Relaxed surfaces of Ta2ZnC (P-3m1)

Miller indices refer to the conventional cell with roughly a = 3.1 Å, c = 13.7 Å. A slab's termination, or an adsorbate's site, needn't be the most stable one. Unless it was free, the lattice is the bulk crystal's, which may come from another functional.

A (0001) slab (2 C, 4 Ta and 2 Zn atoms), relaxed in PBEsol:
8
Lattice="3.0863 0 0 -1.5432 2.6728 0 0 0 26.5815" pbc="T T F"
Zn 1.543 0.891 7.486
Ta 0 1.782 9.603
C 0 0 10.824
Ta 1.543 0.891 12.057
Ta 0 1.782 14.525
C 0 0 15.757
Ta 1.543 0.891 16.978
Zn 0 1.782 19.096
